Relaxed point defects in CaO (Fm-3m)

Each is one defect in a periodic cell, named by the atoms that it adds and removes. Nearby atoms may have rearranged, and its site needn't be the most stable one. Unless it was free, the lattice is the bulk crystal's, which may come from another functional.

One interstitial Ag atom (AgCa27O27, charge +1), loosely relaxed in r2SCAN:
55
Lattice="-7.1919 0 7.1919 0 7.1919 7.1919 -7.1919 7.1919 0" pbc="T T T"
Ca -2.388 2.385 0.017
Ca -4.804 4.801 0.017
Ca -2.386 0.014 2.389
Ca -4.783 2.406 2.408
O -2.396 2.396 2.398
Ca -0.013 2.384 2.387
Ca -7.173 4.802 2.389
O -4.791 4.79 2.398
Ca -2.406 4.781 2.408
O -7.193 7.188 2.406
Ca -4.805 7.17 2.387
Ca -4.803 0.019 4.805
Ca -7.171 2.385 4.804
O -4.791 2.397 4.793
Ca -2.406 2.407 4.784
O -7.153 4.805 4.809
Ca -4.781 4.78 4.783
O -2.395 4.792 4.794
Ca -0.014 4.801 4.805
O -4.808 7.149 4.81
O -9.573 7.227 4.809
Ca -7.194 7.186 4.78
Ca -2.387 7.172 4.804
O -7.226 9.571 4.809
Ca -9.374 5.004 5.002
Ca -5.009 9.363 5.013
Ca -7.19 0 7.191
O -7.193 2.405 7.191
Ca -4.804 2.385 7.174
O -9.574 4.805 7.226
Ca -7.192 4.779 7.192
O -4.807 4.806 7.154
Ca -2.388 4.8 7.177
O -11.977 7.189 7.193
Ca -9.603 7.19 7.193
O -7.189 7.191 7.193
Ca -4.778 7.188 7.194
O -2.404 7.188 7.193
O -9.575 9.573 7.158
Ca -7.194 9.604 7.195
O -4.808 9.572 7.229
O -7.193 11.978 7.194
Ca -5.006 5.011 9.373
Ca -9.383 9.382 9.385
O -12.06 9.501 9.504
O -9.513 12.055 9.517
O -7.226 4.805 9.576
O -9.575 7.155 9.576
Ca -7.194 7.191 9.605
O -4.807 7.228 9.575
O -7.157 9.574 9.576
Ag -10.811 10.786 10.797
O -7.193 7.19 11.979
O -9.508 9.51 12.059
O -12.067 12.076 12.069

One interstitial Ag atom (AgCa27O27, charge +3, atomic moments summing to 1.8 μB), loosely relaxed in r2SCAN:
55
Lattice="-7.1919 0 7.1919 0 7.1919 7.1919 -7.1919 7.1919 0" pbc="T T T"
Ca -2.39 2.385 0.023
Ca -4.801 4.801 0.025
Ca -2.401 0.042 2.394
Ca -4.783 2.407 2.408
O -2.389 2.39 2.391
Ca -0.042 2.399 2.397
Ca -7.146 4.788 2.396
O -4.799 4.795 2.39
Ca -2.407 4.781 2.408
Ca -4.789 7.141 2.396
O -7.191 7.189 2.407
Ca -4.806 0.036 4.805
Ca -7.158 2.383 4.802
O -4.793 2.397 4.798
Ca -2.404 2.405 4.791
O -7.158 4.798 4.799
Ca -4.783 4.782 4.789
O -2.394 4.79 4.799
Ca -0.032 4.8 4.801
O -9.581 7.22 4.799
Ca -7.195 7.185 4.791
O -4.806 7.154 4.802
Ca -2.39 7.155 4.801
O -7.219 9.576 4.801
Ca -9.355 5.019 5.035
Ca -5.021 9.349 5.041
Ca -4.798 2.389 7.145
Ca -2.394 4.795 7.148
Ca -7.188 0.001 7.186
O -7.189 2.407 7.201
O -9.585 4.794 7.228
Ca -7.194 4.786 7.188
O -4.8 4.797 7.161
O -11.975 7.193 7.202
Ca -9.596 7.187 7.189
O -7.187 7.192 7.2
Ca -4.779 7.19 7.192
O -2.402 7.184 7.199
O -9.583 9.58 7.165
Ca -7.193 9.599 7.193
O -4.799 9.582 7.23
O -7.196 11.978 7.2
Ca -5.05 5.053 9.352
Ca -9.339 9.338 9.366
O -12.012 9.542 9.55
O -7.235 4.797 9.582
O -9.583 7.146 9.582
Ca -7.194 7.192 9.605
O -4.799 7.236 9.583
O -7.149 9.583 9.584
O -9.561 12.017 9.559
Ag -10.808 10.792 10.768
O -7.194 7.189 11.976
O -9.552 9.542 12.007
O -12.029 12.041 12.017

One interstitial Ag atom (AgCa27O27, charge -1), loosely relaxed in r2SCAN:
55
Lattice="-7.1919 0 7.1919 0 7.1919 7.1919 -7.1919 7.1919 0" pbc="T T T"
Ca -2.385 2.382 0.026
Ca -4.804 4.805 0.03
Ca -7.191 7.191 0.003
Ca -2.386 0.002 2.389
Ca -4.778 2.406 2.415
O -2.401 2.398 2.411
Ca -0.015 2.382 2.386
Ca -7.171 4.803 2.387
O -4.787 4.788 2.412
Ca -2.412 4.781 2.415
O -7.192 7.188 2.407
Ca -4.803 7.182 2.387
Ca -4.803 0.003 4.804
Ca -7.173 2.383 4.804
O -4.788 2.397 4.79
Ca -2.409 2.405 4.776
O -7.136 4.801 4.802
Ca -4.779 4.781 4.775
O -2.4 4.791 4.791
Ca -0.015 4.803 4.805
O -4.802 7.144 4.802
O -9.579 7.231 4.803
Ca -7.193 7.186 4.788
Ca -2.387 7.187 4.804
O -7.244 9.574 4.803
Ca -9.378 4.985 5.015
Ca -5.007 9.382 5.026
O -4.802 4.804 7.125
O -9.579 9.574 7.13
O -7.191 2.415 7.19
Ca -4.804 2.383 7.166
Ca -7.19 4.785 7.191
Ca -2.385 4.802 7.169
O -11.967 7.191 7.192
Ca -9.601 7.191 7.194
O -7.192 7.191 7.168
Ca -4.782 7.187 7.193
O -2.416 7.187 7.193
Ca -7.195 9.597 7.195
O -7.193 11.967 7.193
O -9.575 4.805 7.26
O -4.805 9.571 7.263
Ca -5.013 4.999 9.356
O -12.165 9.42 9.398
Ca -9.377 9.393 9.369
O -9.408 12.14 9.408
O -7.252 4.803 9.578
O -9.581 7.144 9.581
Ca -7.193 7.191 9.61
O -4.8 7.239 9.579
O -7.132 9.577 9.58
Ag -10.805 10.788 10.788
O -7.193 7.19 11.964
O -9.413 9.434 12.178
O -12.164 12.148 12.189

One interstitial Ag atom (AgCa27O27, atomic moments summing to 0.7 μB), loosely relaxed in r2SCAN:
55
Lattice="-7.1919 0 7.1919 0 7.1919 7.1919 -7.1919 7.1919 0" pbc="T T T"
Ca -2.388 2.384 0.021
Ca -4.804 4.802 0.021
Ca -2.388 0.007 2.388
Ca -4.782 2.407 2.408
O -2.399 2.395 2.405
Ca -0.015 2.387 2.39
Ca -7.174 4.801 2.389
O -4.79 4.792 2.405
Ca -2.407 4.78 2.408
O -7.192 7.189 2.403
Ca -4.803 7.18 2.389
Ca -4.804 0.011 4.806
Ca -7.171 2.385 4.807
O -4.788 2.396 4.789
Ca -2.406 2.408 4.781
O -7.144 4.804 4.805
Ca -4.781 4.779 4.78
O -2.399 4.792 4.789
Ca -0.017 4.797 4.806
O -4.807 7.146 4.805
O -9.578 7.23 4.804
Ca -7.194 7.186 4.782
Ca -2.39 7.179 4.804
O -7.236 9.57 4.807
Ca -9.374 4.996 5.008
Ca -5.008 9.374 5.017
O -4.804 4.805 7.14
O -9.579 9.573 7.144
O -7.193 2.406 7.195
Ca -4.806 2.384 7.167
O -9.576 4.805 7.242
Ca -7.191 4.779 7.193
Ca -2.386 4.801 7.169
Ca -14.38 7.193 7.192
O -11.974 7.189 7.194
Ca -9.603 7.19 7.194
O -7.189 7.192 7.177
Ca -4.775 7.188 7.194
O -2.404 7.188 7.193
Ca -7.195 9.605 7.197
O -4.806 9.572 7.245
O -7.192 11.978 7.194
Ca -5.007 5 9.367
Ca -9.38 9.389 9.378
O -12.105 9.475 9.46
O -9.47 12.089 9.467
O -7.239 4.805 9.578
O -9.58 7.149 9.58
Ca -7.193 7.192 9.609
O -4.803 7.233 9.58
O -7.144 9.575 9.581
Ag -10.801 10.786 10.796
O -7.194 7.188 11.973
O -9.467 9.479 12.113
O -12.108 12.1 12.12

One interstitial Ag atom (AgCa27O27, charge +2, atomic moments summing to 0.9 μB), loosely relaxed in r2SCAN:
55
Lattice="-7.1919 0 7.1919 0 7.1919 7.1919 -7.1919 7.1919 0" pbc="T T T"
Ca -2.387 2.391 0.022
Ca -4.8 4.802 0.023
Ca -2.385 0.027 2.395
Ca -4.784 2.405 2.405
O -2.399 2.396 2.391
Ca -0.031 2.385 2.394
Ca -7.158 4.804 2.394
O -4.792 4.79 2.391
Ca -2.406 4.781 2.405
O -7.192 7.19 2.404
Ca -4.804 7.157 2.392
Ca -4.8 0.03 4.797
Ca -7.157 2.39 4.797
O -4.791 2.397 4.802
Ca -2.407 2.403 4.788
O -7.154 4.807 4.807
Ca -4.784 4.78 4.788
O -2.4 4.787 4.802
Ca -0.035 4.806 4.797
O -4.802 7.149 4.807
O -9.574 7.224 4.808
Ca -7.189 7.193 4.778
Ca -2.384 7.154 4.799
O -7.228 9.579 4.807
Ca -9.356 5.02 5.02
Ca -5.029 9.347 5.028
O -7.19 2.399 7.192
Ca -4.799 2.388 7.169
O -9.579 4.802 7.222
Ca -7.19 4.774 7.192
O -4.8 4.801 7.161
Ca -2.388 4.804 7.169
O -11.983 7.191 7.192
Ca -9.606 7.194 7.194
O -7.193 7.185 7.195
Ca -4.782 7.19 7.192
O -2.407 7.192 7.194
O -9.579 9.583 7.163
Ca -7.192 9.597 7.194
O -4.8 9.58 7.225
O -7.192 11.973 7.193
Ca -7.195 14.377 7.192
Ca -5.025 5.026 9.361
Ca -9.36 9.359 9.368
O -7.228 4.803 9.576
O -9.578 7.152 9.578
Ca -7.193 7.192 9.609
O -4.804 7.227 9.575
O -12.048 9.523 9.555
O -7.155 9.578 9.577
O -9.529 12.039 9.563
Ag -10.801 10.786 10.797
O -7.189 7.194 11.982
O -9.522 9.521 12.012
O -12.057 12.055 12.02
